Relaxed surfaces of YCu2Ge2 (I4/mmm)

Miller indices refer to the conventional cell with roughly a = 4.0 Å, c = 10.2 Å. A slab's termination, or an adsorbate's site, needn't be the most stable one. Unless it was free, the lattice is the bulk crystal's, which may come from another functional.

A (103) slab (12 Cu, 12 Ge and 6 Y atoms), relaxed in PBEsol:
30
Lattice="4.0024 0 0 -2.0012 7.8725 0 0 0 29.5396" pbc="T T F"
Cu 1.994 1.669 8.03
Ge -0.008 7.114 8.022
Ge -0.007 2.833 8.289
Y 1.995 5.041 8.523
Cu -0.008 0.348 8.751
Cu -0.004 6.401 10.399
Ge -0.006 4.001 10.512
Y 1.997 1.769 10.879
Ge 1.997 7.393 11.122
Cu 1.994 4.978 11.54
Cu 0.001 3.398 12.837
Ge -0.003 1.011 13.116
Y -0.002 6.607 13.496
Ge 2.002 4.289 13.826
Cu 1.999 1.892 14.094
Cu 0.003 0.36 15.446
Ge 2 5.835 15.714
Y 0.002 3.518 16.044
Ge 2.004 1.24 16.424
Cu -0.001 6.727 16.702
Cu 2.008 5.146 17.999
Ge 2.005 2.731 18.418
Y 0.004 0.483 18.661
Ge 0.006 6.123 19.027
Cu 0.004 3.724 19.141
Cu 2.009 1.904 20.788
Y 2.007 5.084 21.017
Ge 0.007 7.291 21.25
Cu 0.008 0.583 21.51
Ge 0.008 3.01 21.517

A (104) slab (20 Cu, 20 Ge and 10 Y atoms), relaxed in PBEsol with the first 15 atoms held:
50
Lattice="4.0024 0 0 0 18.9747 0 0 0 26.1309" pbc="T T F"
Ge 0 15.609 11.947
Cu 0 8.522 11.991
Ge 0 10.922 12.036
Y 2.001 13.266 11.991
Cu 0 18.009 11.991
Ge 2.001 4.433 13.021
Y 0 2.09 13.065
Cu 2.001 6.834 13.065
Cu 2.001 16.321 13.065
Ge 2.001 18.721 13.11
Cu 0 5.145 14.14
Y 2.001 9.889 14.14
Ge 0 12.232 14.095
Cu 0 14.633 14.14
Ge 0 7.545 14.184
Ge 0 3.41 7.777
Y 2.001 1.417 8.142
Cu 0 5.804 8.074
Ge 2.001 6.895 8.508
Cu 2.001 4.41 8.642
Ge 2.001 11.123 8.759
Y 0 9.029 9
Cu 2.001 13.477 9.18
Ge 0 14.567 9.645
Ge 0 18.827 9.617
Cu 0 12.049 9.764
Cu 0 2.283 10.054
Y 2.001 16.721 10.054
Ge 2.001 7.768 10.849
Cu 2.001 0.743 10.941
Ge 2.001 3.212 10.855
Y 0 5.474 10.911
Cu 2.001 10.187 11.036
Cu 2.001 12.96 15.09
Y 0 17.624 15.115
Ge 2.001 0.995 15.335
Cu 2.001 3.522 15.297
Ge 2.001 15.374 15.291
Cu 0 2.107 15.969
Y 2.001 6.46 16.139
Cu 0 11.082 16.36
Ge 0 4.388 16.484
Ge 0 8.585 16.48
Cu 2.001 9.651 16.969
Y 0 14.071 17.107
Ge 2.001 11.994 17.364
Cu 2.001 18.566 17.352
Ge 2.001 16.138 17.707
Ge 0 0.734 17.89
Cu 0 17.265 17.969

A (112) slab (12 Cu, 12 Ge and 6 Y atoms), relaxed in PBEsol:
30
Lattice="5.6602 0 0 0 5.8261 0 0 0 28.8544" pbc="T T F"
Ge 0 3.394 7.376
Cu 1.31 1.68 8.395
Cu 4.351 1.68 8.395
Y 2.83 4.417 8.351
Ge 0 5.503 8.609
Ge 2.83 2.021 10.152
Cu 1.348 0.178 10.632
Cu 4.313 0.178 10.632
Y 0 3.163 10.769
Ge 2.83 4.209 11.303
Ge 0 0.639 12.568
Y 2.83 1.703 13.198
Cu 1.422 4.636 13.206
Cu 4.238 4.636 13.206
Ge 0 2.775 13.763
Ge 2.83 5.079 15.091
Cu 1.408 3.218 15.648
Cu 4.252 3.218 15.648
Y 0 0.326 15.656
Ge 2.83 1.39 16.286
Ge 0 3.646 17.552
Y 2.83 4.692 18.085
Cu 1.482 1.85 18.222
Cu 4.178 1.85 18.222
Ge 0 0.008 18.702
Ge 2.83 2.352 20.245
Cu 1.521 0.349 20.46
Cu 4.14 0.349 20.46
Y 0 3.438 20.504
Ge 2.83 4.461 21.478

A (116) slab (14 Cu, 14 Ge and 7 Y atoms), relaxed in PBEsol:
35
Lattice="5.6602 0 0 0 9.9005 0 0 0 24.8528" pbc="T T F"
Ge 0 3.27 7.741
Ge 0 7.372 8.231
Y 0 0.396 8.348
Cu 1.206 5.308 8.286
Cu 4.454 5.308 8.286
Ge 2.83 0.752 8.935
Cu 1.487 2.691 9.558
Cu 4.173 2.691 9.558
Y 2.83 7.741 9.573
Ge 2.83 4.641 9.817
Ge 0 8.332 10.556
Cu 1.494 0.329 10.995
Cu 4.166 0.329 10.995
Y 0 5.277 10.988
Ge 0 2.178 11.373
Ge 2.83 5.884 11.956
Y 2.83 2.812 12.426
Cu 1.396 7.762 12.426
Cu 4.264 7.762 12.426
Ge 2.83 9.64 12.896
Ge 0 3.445 13.48
Y 0 0.347 13.864
Cu 1.494 5.294 13.858
Cu 4.166 5.294 13.858
Ge 0 7.192 14.297
Ge 2.83 0.982 15.036
Cu 1.487 2.932 15.294
Cu 4.173 2.932 15.294
Y 2.83 7.783 15.28
Ge 2.83 4.872 15.918
Y 0 5.228 16.504
Cu 1.206 0.315 16.567
Cu 4.454 0.315 16.567
Ge 0 8.152 16.621
Ge 0 2.354 17.112
